Relaxed point defects in Pr2Ti3O8Cl2 (Pbcn)

Each is one defect in a periodic cell, named by the atoms that it adds and removes. Nearby atoms may have rearranged, and its site needn't be the most stable one. Unless it was free, the lattice is the bulk crystal's, which may come from another functional.

Cl in place of one Pr atom (Cl17O64Pr15Ti24, charge +3, atomic moments summing to 0.8 μB), loosely relaxed in r2SCAN:
120
Lattice="0 0 -10.1011 0 -11.6819 0 -14.8317 0 0" pbc="T T T"
Cl -13.898 -1.452 -10.06
Cl -8.569 -7.055 -10.018
Pr -9.867 -4.266 -9.953
O -1.138 -6.361 -9.794
O -6.252 -0.539 -9.776
Cl -11.57 -9.717 -9.675
O -6.194 -9.58 -9.732
O -1.248 -3.748 -9.699
Ti -12.61 -6.629 -9.587
Ti -9.693 -0.986 -9.521
O -3.54 -5.508 -9.25
O -3.859 -11.318 -9.24
Ti -7.417 -10.596 -8.852
O -11.467 -8.416 -8.926
O -3.268 -8.211 -8.855
O -10.826 -10.715 -8.827
Ti -0.083 -4.795 -8.79
O -4.125 -2.341 -8.827
O -10.745 -2.237 -8.816
O -11.291 -5.66 -8.431
Ti -2.437 -6.756 -8.237
Ti -4.961 -0.896 -8.219
O -8.539 -9.48 -7.895
O -13.703 -6.414 -7.911
O -13.641 -3.8 -7.927
O -8.652 -0.415 -7.886
Pr -2.36 -10.072 -7.691
Cl -6.35 -7.047 -7.665
Pr -5.03 -4.246 -7.707
Cl -1.093 -1.2 -7.661
Cl -13.592 -10.562 -7.604
Cl -8.534 -4.573 -7.48
Pr -12.617 -1.696 -7.498
Pr -9.693 -7.344 -7.401
O -6.306 -11.169 -7.255
O -1.143 -5.335 -7.252
O -1.218 -7.961 -7.205
O -6.235 -2.102 -7.212
Ti -12.405 -5.032 -6.919
Ti -9.654 -10.616 -6.763
O -3.535 -6.205 -6.726
O -3.9 -0.351 -6.707
O -11.564 -3.551 -6.371
O -4.153 -9.337 -6.324
O -10.669 -9.232 -6.288
Ti -0.021 -6.918 -6.312
O -3.28 -3.502 -6.318
Ti -7.373 -1.03 -6.324
O -10.908 -0.276 -6.087
O -11.286 -6.236 -5.881
Ti -5.004 -10.772 -5.706
Ti -2.439 -4.952 -5.699
O -13.62 -7.97 -5.429
O -13.689 -5.352 -5.377
O -8.659 -2.04 -5.445
O -8.572 -11.049 -5.302
Cl -1.052 -10.459 -5.167
Pr -5.041 -7.423 -5.174
Pr -2.38 -1.623 -5.183
Cl -6.318 -4.595 -5.139
Pr -12.527 -10.091 -5.009
Cl -8.482 -7.032 -4.921
Pr -9.815 -4.205 -4.937
Cl -13.702 -1.209 -4.943
O -1.142 -6.372 -4.742
O -1.205 -3.743 -4.689
O -6.33 -0.489 -4.725
O -6.226 -9.551 -4.635
Ti -9.921 -0.911 -4.537
Ti -12.433 -6.789 -4.389
O -3.908 -11.319 -4.203
O -3.538 -5.488 -4.198
O -10.783 -2.311 -3.878
O -3.295 -8.187 -3.811
Ti -0.008 -4.803 -3.814
O -4.145 -2.338 -3.798
Ti -7.396 -10.57 -3.715
O -11.578 -8.223 -3.709
O -10.984 -11.307 -3.414
O -11.294 -5.496 -3.406
Ti -2.438 -6.748 -3.191
Ti -4.982 -0.895 -3.19
O -13.693 -6.372 -2.855
O -13.625 -3.744 -2.917
O -8.719 -9.6 -2.788
O -8.603 -0.544 -2.837
Pr -2.4 -10.075 -2.688
Cl -1.084 -1.175 -2.659
Cl -6.329 -7.055 -2.603
Pr -5.026 -4.247 -2.64
Pr -9.793 -7.38 -2.428
Cl -8.581 -4.626 -2.406
Pr -12.508 -1.594 -2.372
Cl -13.654 -10.463 -2.315
O -6.308 -11.171 -2.184
O -1.219 -7.981 -2.183
O -1.132 -5.343 -2.214
O -6.208 -2.116 -2.155
Ti -9.795 -11.043 -1.98
Ti -12.405 -4.933 -1.957
O -3.532 -6.21 -1.676
O -3.898 -0.363 -1.677
O -4.127 -9.335 -1.268
Ti -0.045 -6.914 -1.309
O -11.555 -3.508 -1.278
O -3.258 -3.503 -1.283
Ti -7.308 -1.054 -1.212
O -11.343 -6.228 -0.882
O -10.8 -0.556 -0.934
O -10.728 -9.466 -0.817
Ti -2.433 -4.966 -0.658
Ti -4.951 -10.774 -0.636
O -13.632 -7.882 -0.38
O -8.509 -11.181 -0.32
O -13.676 -5.295 -0.299
O -8.558 -2.154 -0.296
Cl -1.069 -10.543 -0.171
Pr -5.034 -7.435 -0.118
Cl -6.312 -4.637 -0.098
Pr -2.357 -1.629 -0.134

Cl in place of one Pr atom (Cl17O64Pr15Ti24, charge +1, atomic moments summing to 0.9 μB), loosely relaxed in r2SCAN:
120
Lattice="0 0 -10.1011 0 -11.6819 0 -14.8317 0 0" pbc="T T T"
Cl -13.867 -1.477 -10.074
Cl -8.58 -7.096 -10.031
Pr -9.817 -4.256 -9.979
Cl -11.704 -9.613 -9.881
O -1.135 -6.337 -9.794
O -6.26 -0.538 -9.76
O -6.211 -9.579 -9.723
O -1.254 -3.728 -9.691
Ti -12.594 -6.573 -9.592
Ti -9.774 -0.957 -9.443
O -3.899 -11.309 -9.219
O -3.54 -5.488 -9.249
O -11.516 -8.376 -9.006
Ti -7.407 -10.631 -8.829
O -3.273 -8.183 -8.845
Ti -0.064 -4.754 -8.783
O -10.688 -2.375 -8.84
O -4.121 -2.334 -8.827
O -10.838 -11.369 -8.403
O -11.285 -5.636 -8.442
Ti -2.426 -6.734 -8.239
Ti -4.968 -0.891 -8.204
O -8.619 -9.55 -7.947
O -13.705 -6.375 -7.922
O -13.632 -3.751 -7.93
O -8.52 -0.526 -7.852
Pr -2.35 -10.068 -7.707
Cl -6.339 -7.072 -7.665
Pr -5.027 -4.23 -7.702
Cl -13.599 -10.469 -7.594
Pr -12.502 -1.566 -7.553
Cl -1.099 -1.196 -7.647
Cl -8.524 -4.626 -7.485
Pr -9.744 -7.405 -7.404
O -1.142 -5.307 -7.252
O -6.277 -11.154 -7.238
O -1.212 -7.937 -7.207
O -6.197 -2.107 -7.174
Ti -9.778 -10.73 -6.871
Ti -12.402 -4.967 -6.936
O -3.53 -6.191 -6.724
O -3.884 -0.347 -6.692
O -11.542 -3.513 -6.379
O -10.699 -9.291 -6.336
O -4.146 -9.333 -6.311
Ti -0.012 -6.892 -6.321
O -3.283 -3.494 -6.311
Ti -7.391 -1.045 -6.307
O -11.294 -6.217 -5.906
O -10.945 -0.335 -5.939
Ti -4.99 -10.774 -5.689
Ti -2.433 -4.94 -5.691
O -13.624 -7.95 -5.435
O -13.684 -5.321 -5.388
O -8.625 -2.093 -5.406
O -8.572 -11.12 -5.327
Cl -1.076 -10.447 -5.159
Pr -5.023 -7.436 -5.177
Pr -2.373 -1.603 -5.166
Cl -6.311 -4.625 -5.138
Pr -12.541 -10.102 -4.972
Cl -8.492 -7.06 -4.958
Pr -9.823 -4.2 -4.957
Cl -13.701 -1.242 -5.016
O -1.137 -6.364 -4.745
O -1.206 -3.735 -4.69
O -6.307 -0.483 -4.7
O -6.236 -9.546 -4.647
Ti -9.882 -0.924 -4.473
Ti -12.427 -6.765 -4.413
O -3.893 -11.311 -4.18
O -3.536 -5.48 -4.193
Ti -7.409 -10.598 -3.76
O -11.551 -8.194 -3.763
O -3.281 -8.182 -3.794
Ti -14.827 -4.787 -3.817
O -10.753 -2.335 -3.833
O -4.155 -2.329 -3.8
O -10.95 -11.325 -3.38
O -11.285 -5.481 -3.421
Ti -2.431 -6.737 -3.184
Ti -4.993 -0.882 -3.167
O -13.691 -6.35 -2.869
O -13.62 -3.719 -2.928
O -8.713 -9.605 -2.802
O -8.589 -0.555 -2.8
Pr -2.342 -10.084 -2.647
Cl -6.323 -7.06 -2.615
Pr -5.022 -4.221 -2.642
Cl -1.12 -1.214 -2.645
Cl -13.702 -10.451 -2.476
Pr -9.798 -7.394 -2.454
Cl -8.542 -4.651 -2.445
Pr -12.515 -1.531 -2.385
O -6.302 -11.16 -2.192
O -1.22 -7.956 -2.173
O -1.13 -5.313 -2.217
O -6.201 -2.114 -2.138
Ti -12.387 -4.889 -1.967
Ti -9.779 -11.031 -1.949
O -3.53 -6.196 -1.671
O -3.9 -0.362 -1.654
O -4.132 -9.338 -1.27
Ti -0.041 -6.877 -1.317
O -11.515 -3.491 -1.307
O -3.27 -3.49 -1.274
Ti -7.348 -1.078 -1.182
O -10.79 -9.383 -1.007
O -11.333 -6.202 -0.899
O -10.828 -0.509 -0.887
Ti -2.428 -4.942 -0.653
Ti -4.976 -10.775 -0.642
O -13.635 -7.83 -0.387
O -8.532 -11.185 -0.287
O -13.67 -5.249 -0.309
O -8.545 -2.163 -0.311
Cl -1.15 -10.518 -0.108
Pr -5.026 -7.451 -0.12
Cl -6.326 -4.654 -0.094
Pr -2.341 -1.594 -0.127

Cl in place of one Pr atom (Cl17O64Pr15Ti24, charge -1, atomic moments summing to 0.9 μB), loosely relaxed in r2SCAN:
120
Lattice="0 0 -10.1011 0 -11.6819 0 -14.8317 0 0" pbc="T T T"
Cl -13.85 -1.442 -10.094
Cl -8.552 -7.077 -10.044
Pr -9.835 -4.257 -9.975
O -1.198 -6.303 -9.768
O -6.224 -0.551 -9.757
O -6.199 -9.586 -9.721
O -1.266 -3.712 -9.688
Ti -12.484 -6.784 -9.419
Ti -9.802 -0.928 -9.415
O -3.88 -11.31 -9.217
O -3.569 -5.477 -9.231
Ti -7.388 -10.652 -8.821
O -3.27 -8.172 -8.837
O -11.533 -8.109 -8.778
Ti -0.011 -4.752 -8.847
O -10.692 -2.382 -8.847
O -4.099 -2.338 -8.814
O -11.359 -5.439 -8.451
O -10.829 -11.418 -8.416
Ti -2.426 -6.713 -8.215
Ti -4.948 -0.892 -8.19
O -8.589 -9.581 -7.953
O -13.73 -6.331 -7.87
O -13.671 -3.703 -7.917
O -8.474 -0.547 -7.856
Pr -2.337 -10.05 -7.714
Cl -6.325 -7.068 -7.664
Pr -5.024 -4.229 -7.686
Pr -12.482 -1.53 -7.562
Cl -1.084 -1.185 -7.649
Cl -13.61 -10.491 -7.538
Pr -9.807 -7.457 -7.458
Cl -8.541 -4.641 -7.486
O -6.241 -11.156 -7.235
O -1.219 -7.932 -7.194
O -1.161 -5.308 -7.242
O -6.169 -2.11 -7.17
Ti -9.803 -10.8 -6.954
Ti -12.43 -4.904 -6.946
O -3.547 -6.181 -6.709
O -3.854 -0.346 -6.69
O -10.645 -9.351 -6.299
O -4.119 -9.329 -6.307
Ti -0.009 -6.877 -6.309
O -11.569 -3.464 -6.335
O -3.278 -3.485 -6.306
Ti -7.38 -1.054 -6.291
O -11.321 -6.185 -5.912
O -10.935 -0.369 -5.921
Ti -4.972 -10.771 -5.686
Ti -2.414 -4.933 -5.692
O -13.629 -7.945 -5.431
O -8.611 -2.123 -5.418
O -8.535 -11.175 -5.342
O -13.703 -5.316 -5.346
Pr -5.02 -7.437 -5.173
Pr -2.369 -1.602 -5.164
Cl -1.092 -10.451 -5.149
Cl -6.315 -4.63 -5.132
Pr -12.478 -10.079 -5.027
Cl -8.516 -7.056 -4.957
Pr -9.854 -4.233 -4.955
Cl -13.691 -1.234 -4.999
O -6.207 -9.561 -4.667
O -1.153 -6.361 -4.725
O -1.207 -3.726 -4.681
O -6.26 -0.517 -4.711
Ti -9.846 -0.926 -4.477
Ti -12.424 -6.739 -4.402
O -3.876 -11.31 -4.173
O -3.54 -5.474 -4.189
Ti -7.395 -10.624 -3.771
O -11.566 -8.196 -3.76
O -3.292 -8.171 -3.784
Ti -0.001 -4.783 -3.783
O -10.703 -2.348 -3.81
O -4.131 -2.335 -3.792
O -10.94 -11.33 -3.378
O -11.305 -5.503 -3.39
Ti -2.428 -6.722 -3.164
Ti -4.984 -0.889 -3.159
O -8.637 -9.623 -2.854
O -13.625 -3.732 -2.907
O -13.714 -6.363 -2.835
O -8.538 -0.575 -2.824
Cl -13.819 -10.478 -2.567
Pr -2.365 -10.056 -2.637
Cl -6.326 -7.068 -2.61
Pr -5.018 -4.225 -2.648
Cl -1.106 -1.207 -2.648
Pr -9.789 -7.413 -2.459
Cl -8.546 -4.641 -2.45
Pr -12.469 -1.611 -2.398
O -6.265 -11.167 -2.195
O -1.178 -5.276 -2.209
O -1.252 -7.926 -2.144
O -6.174 -2.124 -2.139
Ti -9.755 -11.065 -1.944
Ti -12.438 -4.972 -1.859
O -3.558 -6.173 -1.659
O -3.875 -0.353 -1.652
O -4.136 -9.331 -1.261
O -11.544 -3.532 -1.288
O -3.295 -3.466 -1.257
Ti -0.06 -6.837 -1.244
Ti -7.35 -1.113 -1.159
O -10.519 -9.404 -1.119
O -11.363 -6.263 -0.881
O -10.771 -0.592 -0.949
Cl -12.07 -9.446 -0.727
Ti -4.978 -10.784 -0.642
Ti -2.448 -4.92 -0.632
O -8.495 -11.231 -0.292
O -13.735 -5.24 -0.316
O -8.507 -2.198 -0.299
O -13.859 -7.831 -0.206
Cl -1.143 -10.511 -0.116
Pr -5.022 -7.449 -0.108
Cl -6.32 -4.647 -0.091
Pr -2.338 -1.585 -0.119

Cl in place of one Pr atom (Cl17O64Pr15Ti24, charge -3, atomic moments summing to 0.8 μB), relaxed in r2SCAN:
120
Lattice="0 0 -10.1011 0 -11.6819 0 -14.8317 0 0" pbc="T T T"
Cl -8.511 -7.008 -10.005
Pr -9.845 -4.209 -9.982
Cl -13.171 -0.049 -9.929
O -1.174 -6.362 -9.784
O -6.226 -0.513 -9.771
O -6.162 -9.558 -9.713
O -1.404 -3.808 -9.564
Ti -12.422 -6.84 -9.453
Ti -9.786 -0.889 -9.445
O -3.874 -11.324 -9.232
O -3.582 -5.528 -9.246
O -10.701 -2.336 -8.854
Ti -7.374 -10.618 -8.811
O -3.269 -8.189 -8.836
Ti -14.817 -4.771 -8.846
O -4.134 -2.347 -8.838
O -11.485 -8.087 -8.741
O -11.346 -5.388 -8.464
O -10.779 -11.381 -8.374
Ti -2.418 -6.726 -8.223
Ti -4.984 -0.889 -8.215
O -8.54 -9.544 -7.917
O -13.723 -6.325 -7.904
O -13.679 -3.682 -7.918
O -8.44 -0.519 -7.844
Pr -2.36 -10.067 -7.718
Cl -6.31 -7.044 -7.662
Pr -5.016 -4.227 -7.697
Cl -1.027 -1.16 -7.717
Cl -8.525 -4.591 -7.484
Pr -12.412 -1.431 -7.497
Cl -13.603 -10.357 -7.364
Pr -9.781 -7.434 -7.44
O -6.216 -11.147 -7.24
O -1.213 -7.94 -7.199
O -1.155 -5.329 -7.238
O -6.166 -2.109 -7.174
Ti -12.406 -4.867 -6.987
Ti -9.776 -10.772 -6.913
O -3.538 -6.19 -6.713
O -3.852 -0.342 -6.721
O -10.587 -9.311 -6.257
O -4.123 -9.318 -6.322
Ti 0 -6.867 -6.325
O -3.27 -3.489 -6.342
O -11.56 -3.421 -6.345
Ti -7.393 -1.057 -6.281
O -11.313 -6.131 -5.925
O -10.899 -0.332 -5.877
Ti -4.978 -10.764 -5.688
Ti -2.409 -4.934 -5.696
O -13.63 -7.895 -5.413
O -13.714 -5.277 -5.376
O -8.598 -2.105 -5.39
O -8.501 -11.16 -5.331
Cl -1.173 -10.487 -5.211
Pr -5.011 -7.442 -5.167
Cl -6.293 -4.622 -5.15
Pr -2.389 -1.59 -5.225
Cl -13.679 -1.215 -4.956
Pr -12.417 -10.034 -4.914
Cl -8.536 -6.99 -4.919
Pr -9.861 -4.179 -4.934
O -6.181 -9.561 -4.674
O -1.153 -6.347 -4.734
O -1.22 -3.709 -4.701
O -6.233 -0.519 -4.723
Ti -12.422 -6.671 -4.428
Ti -9.811 -0.849 -4.352
O -3.876 -11.306 -4.183
O -3.536 -5.46 -4.196
O -3.269 -8.166 -3.809
O -11.551 -8.11 -3.811
Ti -14.813 -4.747 -3.798
O -10.696 -2.294 -3.765
O -4.134 -2.338 -3.818
Ti -7.397 -10.619 -3.749
O -10.922 -11.282 -3.356
O -11.327 -5.418 -3.393
Ti -2.407 -6.719 -3.175
Ti -4.982 -0.888 -3.176
O -13.617 -3.685 -2.953
O -8.572 -9.548 -2.886
O -13.715 -6.303 -2.859
O -8.484 -0.52 -2.836
Pr -2.317 -10.047 -2.672
Pr -5.019 -4.215 -2.655
Cl -1.229 -1.149 -2.73
Cl -13.913 -10.331 -2.612
Cl -6.302 -7.038 -2.614
Pr -9.851 -7.453 -2.377
Cl -8.527 -4.58 -2.438
Pr -12.407 -1.463 -2.343
O -6.237 -11.136 -2.198
O -1.242 -7.904 -2.158
O -1.174 -5.259 -2.211
O -6.173 -2.101 -2.144
Ti -12.434 -4.9 -1.875
Ti -9.827 -10.731 -1.795
O -3.552 -6.195 -1.674
O -3.888 -0.363 -1.657
O -10.622 -9.304 -1.256
O -4.111 -9.328 -1.276
Ti 0 -6.845 -1.259
O -11.565 -3.456 -1.273
O -3.279 -3.491 -1.285
Ti -7.397 -1.057 -1.235
O -10.645 -0.591 -0.965
O -11.338 -6.166 -0.876
Ti -4.97 -10.775 -0.65
Ti -2.436 -4.952 -0.644
O -13.679 -7.844 -0.38
Cl -14.325 -2.186 -0.363
O -8.478 -11.141 -0.269
O -13.762 -5.226 -0.338
O -8.472 -2.152 -0.282
Cl -1.2 -10.519 -0.137
Pr -5.006 -7.449 -0.119
Cl -6.291 -4.626 -0.102
Pr -2.403 -1.604 -0.137

Cl in place of one Ti atom (Cl17O64Pr16Ti23, charge +1), loosely relaxed in r2SCAN:
120
Lattice="0 0 -10.1011 0 -11.6819 0 -14.8317 0 0" pbc="T T T"
Pr -12.426 -10.07 -9.977
Cl -8.47 -7.07 -10.042
Pr -9.794 -4.232 -10.015
Cl -13.718 -1.256 -9.983
O -1.257 -6.468 -9.908
O -6.277 -0.519 -9.782
O -6.216 -9.568 -9.723
Ti -12.43 -6.714 -9.505
Ti -9.824 -0.906 -9.464
O -1.114 -3.696 -9.375
O -3.546 -5.503 -9.254
O -3.894 -11.321 -9.238
O -11.526 -8.16 -8.901
Ti -7.415 -10.641 -8.84
O -3.345 -8.211 -8.837
O -10.693 -2.349 -8.844
O -4.134 -2.335 -8.836
O -11.364 -5.434 -8.494
Cl -0.205 -4.53 -8.549
O -10.932 -11.34 -8.43
Ti -2.429 -6.807 -8.302
Ti -5.008 -0.891 -8.211
O -8.615 -9.574 -7.953
O -8.544 -0.526 -7.894
O -13.597 -6.462 -7.779
O -14.044 -3.672 -7.844
Pr -2.389 -10.077 -7.678
Cl -6.282 -7.027 -7.659
Pr -5.02 -4.22 -7.692
Cl -1.151 -1.129 -7.671
Cl -13.709 -10.462 -7.485
Pr -9.779 -7.482 -7.508
Cl -8.56 -4.65 -7.508
O -1.106 -5.105 -7.413
Pr -12.375 -1.534 -7.432
O -6.281 -11.157 -7.258
O -1.204 -7.881 -7.256
O -6.211 -2.111 -7.207
Ti -9.814 -10.781 -6.924
Ti -12.375 -5.114 -6.9
O -3.423 -6.163 -6.721
O -3.9 -0.347 -6.708
O -11.684 -3.533 -6.38
O -10.69 -9.34 -6.328
O -4.145 -9.326 -6.314
Ti -14.719 -6.971 -6.306
O -3.323 -3.46 -6.263
Ti -7.418 -1.06 -6.317
O -11.279 -6.227 -5.935
O -10.932 -0.356 -5.908
Ti -5.005 -10.775 -5.699
Ti -2.531 -4.914 -5.559
O -8.55 -11.164 -5.367
O -13.63 -8.043 -5.385
O -13.717 -5.398 -5.386
O -8.627 -2.118 -5.437
Pr -5.046 -7.444 -5.17
Pr -2.377 -1.582 -5.156
Cl -1.103 -10.451 -5.134
Cl -6.293 -4.621 -5.132
Cl -8.527 -7.057 -4.995
Pr -9.833 -4.221 -4.971
Cl -13.739 -1.222 -4.976
Pr -12.422 -10.122 -4.92
O -1.182 -6.35 -4.803
O -6.21 -9.56 -4.676
O -1.203 -3.727 -4.695
O -6.273 -0.523 -4.733
Ti -9.815 -0.908 -4.387
Ti -12.429 -6.782 -4.33
O -3.89 -11.314 -4.188
O -3.566 -5.462 -4.146
Ti -7.411 -10.625 -3.792
O -11.544 -8.225 -3.773
O -3.282 -8.198 -3.82
Ti -0.004 -4.793 -3.796
O -10.708 -2.355 -3.816
O -4.11 -2.33 -3.743
O -10.93 -11.343 -3.384
O -11.286 -5.53 -3.429
Ti -2.322 -6.819 -3.225
Ti -5.001 -0.879 -3.181
O -8.615 -9.579 -2.903
O -13.694 -6.402 -2.912
O -13.611 -3.75 -2.95
O -8.545 -0.533 -2.845
Pr -2.384 -10.079 -2.638
Cl -6.317 -7.032 -2.625
Pr -5.031 -4.184 -2.614
Cl -1.093 -1.227 -2.595
Cl -8.532 -4.616 -2.48
Cl -13.71 -10.497 -2.422
Pr -9.762 -7.457 -2.423
Pr -12.449 -1.627 -2.409
O -6.275 -11.152 -2.208
O -1.183 -7.962 -2.243
O -1.136 -5.324 -2.245
O -6.195 -2.099 -2.143
Ti -9.828 -10.789 -1.876
Ti -12.41 -4.976 -1.898
O -3.546 -6.235 -1.696
O -3.888 -0.336 -1.66
O -10.68 -9.341 -1.271
O -4.155 -9.319 -1.269
O -11.565 -3.511 -1.273
Ti -7.412 -1.051 -1.259
Ti -14.806 -6.891 -1.202
O -3.16 -3.53 -1.19
O -11.251 -6.211 -0.887
O -10.936 -0.365 -0.86
Ti -2.469 -5.119 -0.715
Ti -5.01 -10.765 -0.649
O -13.643 -5.446 -0.5
O -8.615 -2.114 -0.381
O -8.549 -11.163 -0.317
O -13.663 -8.005 -0.341
Cl -1.116 -10.45 -0.084
Pr -5.112 -7.456 -0.135
Cl -6.315 -4.612 -0.087
Pr -2.448 -1.515 -0.128

Cl in place of one Ti atom (Cl17O64Pr16Ti23, charge -1), loosely relaxed in r2SCAN:
120
Lattice="0 0 -10.1011 0 -11.6819 0 -14.8317 0 0" pbc="T T T"
Pr -12.427 -10.043 -9.993
Cl -8.492 -7.061 -10.04
Pr -9.836 -4.247 -10.029
O -0.9 -3.518 -9.956
Cl -13.672 -1.097 -10.002
O -1.24 -6.451 -9.851
O -6.284 -0.529 -9.79
O -6.219 -9.571 -9.73
Ti -12.464 -6.697 -9.489
Ti -9.816 -0.906 -9.479
O -3.917 -11.323 -9.241
O -3.42 -5.376 -9.155
O -11.532 -8.162 -8.904
O -10.68 -2.345 -8.853
Ti -7.418 -10.639 -8.841
O -3.332 -8.147 -8.772
O -4.132 -2.342 -8.828
Cl -0.29 -4.005 -8.559
O -10.916 -11.326 -8.451
O -11.33 -5.468 -8.481
Ti -2.38 -6.712 -8.179
O -13.629 -3.597 -8.174
Ti -5.011 -0.906 -8.212
O -8.619 -9.571 -7.963
O -8.545 -0.527 -7.898
O -13.607 -6.453 -7.806
Pr -2.414 -10.051 -7.695
Cl -1.152 -1.114 -7.701
Cl -6.349 -7.065 -7.645
Pr -5.009 -4.243 -7.646
Cl -13.689 -10.464 -7.485
Pr -9.82 -7.449 -7.514
Cl -8.553 -4.627 -7.509
Pr -12.381 -1.533 -7.466
O -6.285 -11.162 -7.262
O -1.159 -8.04 -7.278
O -6.219 -2.119 -7.201
O -1.241 -5.54 -6.99
Ti -9.822 -10.773 -6.936
Ti -12.43 -5.062 -6.934
O -3.619 -6.214 -6.683
O -3.914 -0.378 -6.707
Ti -14.804 -6.931 -6.413
O -11.657 -3.517 -6.384
O -10.695 -9.333 -6.338
O -4.155 -9.344 -6.297
O -3.257 -3.526 -6.296
Ti -7.429 -1.064 -6.318
O -11.313 -6.199 -5.955
O -10.933 -0.348 -5.918
Ti -5.007 -10.793 -5.695
Ti -2.46 -5.024 -5.612
O -8.553 -11.163 -5.374
O -13.634 -7.994 -5.386
O -13.723 -5.343 -5.392
O -8.642 -2.118 -5.442
Cl -1.121 -10.491 -5.151
Pr -2.375 -1.655 -5.175
Pr -5.044 -7.442 -5.134
Cl -6.311 -4.612 -5.103
Cl -8.541 -7.051 -4.998
Pr -9.876 -4.244 -4.966
Cl -13.735 -1.232 -4.991
Pr -12.452 -10.071 -4.929
O -6.22 -9.581 -4.675
O -6.285 -0.539 -4.735
O -1.162 -6.418 -4.628
O -1.232 -3.764 -4.636
Ti -12.48 -6.794 -4.378
Ti -9.834 -0.901 -4.401
O -3.899 -11.334 -4.192
O -3.572 -5.546 -4.12
Ti -7.421 -10.633 -3.792
O -11.543 -8.219 -3.795
O -3.294 -8.232 -3.776
Ti -0.009 -4.84 -3.787
O -4.124 -2.351 -3.77
O -10.72 -2.348 -3.82
O -10.935 -11.329 -3.397
O -11.289 -5.53 -3.431
Ti -2.353 -6.818 -3.164
Ti -5.005 -0.901 -3.188
O -8.617 -9.576 -2.91
O -13.682 -6.403 -2.909
O -13.622 -3.758 -2.936
O -8.551 -0.536 -2.853
Pr -2.376 -10.077 -2.652
Cl -6.303 -7.053 -2.579
Pr -4.976 -4.243 -2.608
Cl -1.099 -1.217 -2.615
Cl -8.532 -4.613 -2.47
Cl -13.719 -10.481 -2.443
Pr -9.803 -7.433 -2.438
Pr -12.47 -1.657 -2.409
O -6.282 -11.163 -2.214
O -1.211 -7.99 -2.157
O -1.125 -5.351 -2.195
O -6.194 -2.118 -2.142
Ti -9.83 -10.791 -1.89
Ti -12.426 -5.001 -1.909
O -3.901 -0.345 -1.672
O -3.524 -6.193 -1.592
O -10.68 -9.342 -1.285
O -11.58 -3.512 -1.277
Ti -7.407 -1.063 -1.268
O -4.14 -9.332 -1.244
O -3.185 -3.506 -1.221
Ti -0.026 -6.892 -1.135
O -11.247 -6.208 -0.883
O -10.913 -0.381 -0.883
Ti -5.015 -10.774 -0.653
Ti -2.384 -5.037 -0.664
O -13.627 -5.476 -0.494
O -8.608 -2.124 -0.386
O -8.545 -11.164 -0.324
O -13.677 -8.019 -0.307
Cl -1.142 -10.46 -0.095
Pr -5.041 -7.458 -0.076
Cl -6.265 -4.641 -0.064
Pr -2.446 -1.528 -0.15
